Relaxed structures: V3Mo3Sb2

Films of V3Mo3Sb2 with (10-10) faces were cut to different thicknesses. Each has the bulk's composition, and bare surfaces. Indices refer to the conventional cell of the ordered crystal (R32). On the cubic axes of the simpler crystal in which V and Mo aren't told apart, (10-10) is of the type {211}. The in-plane lattice was held at the bulk's, and all atoms relaxed.

The (10-10) surface of V3Mo3Sb2 (R32), 4.1 Å film, relaxed in r2SCAN:
16
Lattice="7.0667 0 0 0 8.6357 0 0 0 16.0765" pbc="T T F"
Sb 3.686 0.919 6.524
Sb 3.347 5.181 6.46
Mo 6.045 4.314 7.043
V 1.041 8.62 7.062
V 1.618 2.981 7.215
Mo 5.46 7.212 7.227
Mo 6.281 1.352 7.833
V 0.79 5.641 7.797
Mo 2.747 7.284 8.244
V 4.323 2.995 8.28
Mo 1.926 1.424 8.85
V 5.151 5.655 8.861
V 4.574 0.015 9.015
Mo 2.512 4.322 9.033
Sb 6.88 3.455 9.617
Sb 0.153 7.716 9.553

The (10-10) surface of V3Mo3Sb2 (R32), 4.1 Å film, relaxed in PBEsol:
16
Lattice="7.0243 0 0 0 8.5803 0 0 0 16.0765" pbc="T T F"
Sb 3.667 0.905 6.532
Sb 3.332 5.141 6.47
Mo 6.013 4.274 7.051
V 1.023 8.544 7.069
V 1.583 2.948 7.213
Mo 5.444 7.156 7.237
Mo 6.247 1.348 7.832
V 0.787 5.601 7.807
Mo 2.735 7.232 8.244
V 4.299 2.979 8.27
Mo 1.932 1.424 8.84
V 5.095 5.632 8.864
V 4.535 0.037 9.008
Mo 2.501 4.306 9.026
Sb 0.155 7.675 9.545
Sb 6.844 3.44 9.606

The (10-10) surface of V3Mo3Sb2 (R32), 6.1 Å film, relaxed in r2SCAN:
24
Lattice="7.0667 0 0 0 8.6357 0 0 0 18.1044" pbc="T T F"
V 1.08 0.29 6.659
Sb 3.731 0.953 6.767
Mo 6.048 4.319 6.8
Sb 3.299 4.997 6.811
V 1.532 2.817 7.05
Mo 5.184 7.141 7.126
Mo 6.405 1.493 7.555
V 0.672 5.621 7.567
Mo 2.787 7.239 8.462
V 4.453 2.97 8.651
Sb 0.072 7.882 8.889
Mo 1.974 1.439 9.052
V 5.236 5.757 9.052
Sb 0.072 3.632 9.215
V 4.453 8.545 9.453
Mo 2.787 4.275 9.642
Mo 6.405 1.386 10.55
V 0.672 5.894 10.537
Mo 5.184 4.373 10.979
V 1.532 0.062 11.054
Sb 3.731 1.925 11.337
Sb 3.299 6.517 11.293
Mo 6.048 7.195 11.304
V 1.08 2.589 11.446

The (10-10) surface of V3Mo3Sb2 (R32), 6.1 Å film, relaxed in PBEsol:
24
Lattice="7.0243 0 0 0 8.5803 0 0 0 18.1044" pbc="T T F"
V 1.04 0.231 6.687
Sb 3.688 0.906 6.799
Mo 6.022 4.314 6.792
Sb 3.291 4.967 6.827
V 1.554 2.794 7.064
Mo 5.2 7.078 7.119
Mo 6.353 1.457 7.567
V 0.685 5.613 7.571
Mo 2.757 7.191 8.479
V 4.418 2.942 8.622
Sb 0.062 7.823 8.933
Mo 1.943 1.43 9.052
V 5.184 5.72 9.052
Sb 0.062 3.617 9.172
V 4.418 8.498 9.483
Mo 2.757 4.25 9.625
Mo 6.353 1.403 10.538
V 0.685 5.827 10.533
V 1.554 0.066 11.04
Mo 5.2 4.362 10.985
Sb 3.688 1.954 11.305
Sb 3.291 6.473 11.277
Mo 6.022 7.126 11.312
V 1.04 2.629 11.417

The (10-10) surface of V3Mo3Sb2 (R32), 8.1 Å film, relaxed in r2SCAN:
32
Lattice="7.0667 0 0 0 8.6357 0 0 0 20.1322" pbc="T T F"
Sb 3.623 0.862 6.721
Sb 3.344 5.102 6.72
Mo 6.067 4.28 6.825
V 0.965 8.613 6.83
V 1.59 2.902 7.099
Mo 5.397 7.205 7.108
Mo 6.318 1.348 7.614
V 0.73 5.661 7.61
V 4.517 2.932 8.411
Mo 2.636 7.263 8.4
Mo 1.81 1.417 8.932
V 5.273 5.692 8.913
Sb 0.051 3.586 9.232
Sb 0.001 7.795 9.21
V 4.426 0.031 9.469
Mo 2.72 4.363 9.494
Mo 6.253 1.394 10.638
V 0.893 5.726 10.663
Sb 3.585 2.171 10.9
Sb 3.535 6.598 10.923
V 1.739 0.065 11.219
Mo 5.344 4.34 11.2
V 0.983 2.825 11.721
Mo 6.17 7.13 11.732
V 4.263 0.096 12.522
Mo 2.784 4.409 12.518
V 5.123 2.855 13.033
Mo 1.864 7.188 13.024
Mo 2.533 1.477 13.307
V 4.498 5.779 13.302
Sb 6.877 0.655 13.412
Sb 0.09 4.895 13.411

The (10-10) surface of V3Mo3Sb2 (R32), 8.1 Å film, relaxed in PBEsol:
32
Lattice="7.0243 0 0 0 8.5803 0 0 0 20.1322" pbc="T T F"
Sb 3.596 0.86 6.754
Mo 6.048 4.268 6.828
Sb 3.333 5.054 6.752
V 0.936 8.557 6.834
V 1.577 2.881 7.11
Mo 5.351 7.147 7.125
Mo 6.286 1.342 7.617
V 0.728 5.635 7.615
V 4.49 2.922 8.436
Mo 2.627 7.214 8.412
V 5.231 5.658 8.946
Mo 1.806 1.411 8.957
Sb 0.056 3.57 9.223
Sb 7.023 7.744 9.205
V 4.399 0.031 9.477
Mo 2.708 4.334 9.506
Mo 6.22 1.386 10.626
V 0.887 5.689 10.655
Sb 3.568 2.15 10.909
Sb 3.511 6.556 10.927
V 1.718 0.062 11.186
Mo 5.318 4.309 11.176
V 0.978 2.798 11.696
Mo 6.139 7.086 11.72
V 4.24 0.085 12.517
Mo 2.774 4.378 12.516
V 5.089 2.839 13.022
Mo 1.839 7.154 13.007
Mo 2.536 1.452 13.304
V 4.448 5.744 13.298
Sb 6.845 0.667 13.381
Sb 0.084 4.861 13.378

The (10-10) surface of V3Mo3Sb2 (R32), 10.1 Å film, relaxed in r2SCAN:
40
Lattice="7.0667 0 0 0 8.6357 0 0 0 22.16" pbc="T T F"
Sb 3.356 5.097 6.749
V 0.958 0.02 6.781
Sb 3.634 0.859 6.756
Mo 6.1 4.327 6.758
V 1.58 2.908 7.08
Mo 5.429 7.186 7.054
Mo 6.338 1.376 7.564
V 0.711 5.672 7.554
V 4.459 2.939 8.511
Mo 2.661 7.263 8.468
Mo 1.827 1.449 8.982
V 5.225 5.738 8.954
Sb 7.055 7.835 9.123
Sb 0.029 3.639 9.16
V 4.374 0.018 9.465
Mo 2.73 4.325 9.513
Mo 6.196 1.44 10.526
V 0.939 5.778 10.547
V 1.787 0 11.08
Sb 3.549 2.092 11.099
Mo 5.247 4.318 11.08
Sb 3.549 6.544 11.061
V 0.939 2.858 11.613
Mo 6.196 7.196 11.634
Mo 2.73 4.311 12.647
V 4.374 8.617 12.695
Sb 7.055 0.801 13.037
Sb 0.029 4.996 13
V 5.225 2.897 13.206
Mo 1.827 7.186 13.178
V 4.459 5.697 13.649
Mo 2.661 1.373 13.691
V 0.711 2.964 14.606
Mo 6.338 7.26 14.596
Mo 5.429 1.45 15.106
V 1.58 5.728 15.08
Sb 3.356 3.538 15.411
Mo 6.1 4.309 15.402
Sb 3.634 7.777 15.404
V 0.958 8.616 15.379

The (10-10) surface of V3Mo3Sb2 (R32), 10.1 Å film, relaxed in PBEsol:
40
Lattice="7.0243 0 0 0 8.5803 0 0 0 22.16" pbc="T T F"
V 0.932 0.017 6.802
Sb 3.603 0.847 6.787
Mo 6.08 4.311 6.773
Sb 3.35 5.049 6.781
V 1.577 2.886 7.105
Mo 5.383 7.135 7.08
Mo 6.293 1.37 7.58
V 0.717 5.646 7.57
V 4.438 2.912 8.531
Mo 2.646 7.209 8.479
Mo 1.815 1.441 8.999
V 5.19 5.703 8.977
Sb 7.015 7.784 9.135
Sb 0.028 3.62 9.166
V 4.353 0.021 9.478
Mo 2.713 4.298 9.525
Mo 6.153 1.429 10.527
V 0.937 5.737 10.551
V 1.772 0 11.08
Sb 3.525 2.074 11.1
Mo 5.217 4.29 11.08
Sb 3.525 6.506 11.06
V 0.937 2.844 11.609
Mo 6.153 7.151 11.633
Mo 2.713 4.282 12.635
V 4.353 8.559 12.682
Sb 7.015 0.797 13.024
Sb 0.028 4.961 12.994
V 5.19 2.878 13.183
Mo 1.815 7.14 13.161
V 4.438 5.668 13.629
Mo 2.646 1.372 13.681
V 0.717 2.935 14.59
Mo 6.293 7.21 14.58
Mo 5.383 1.446 15.08
V 1.577 5.694 15.055
Sb 3.35 3.531 15.379
Mo 6.08 4.269 15.387
Sb 3.603 7.733 15.373
V 0.932 8.563 15.358
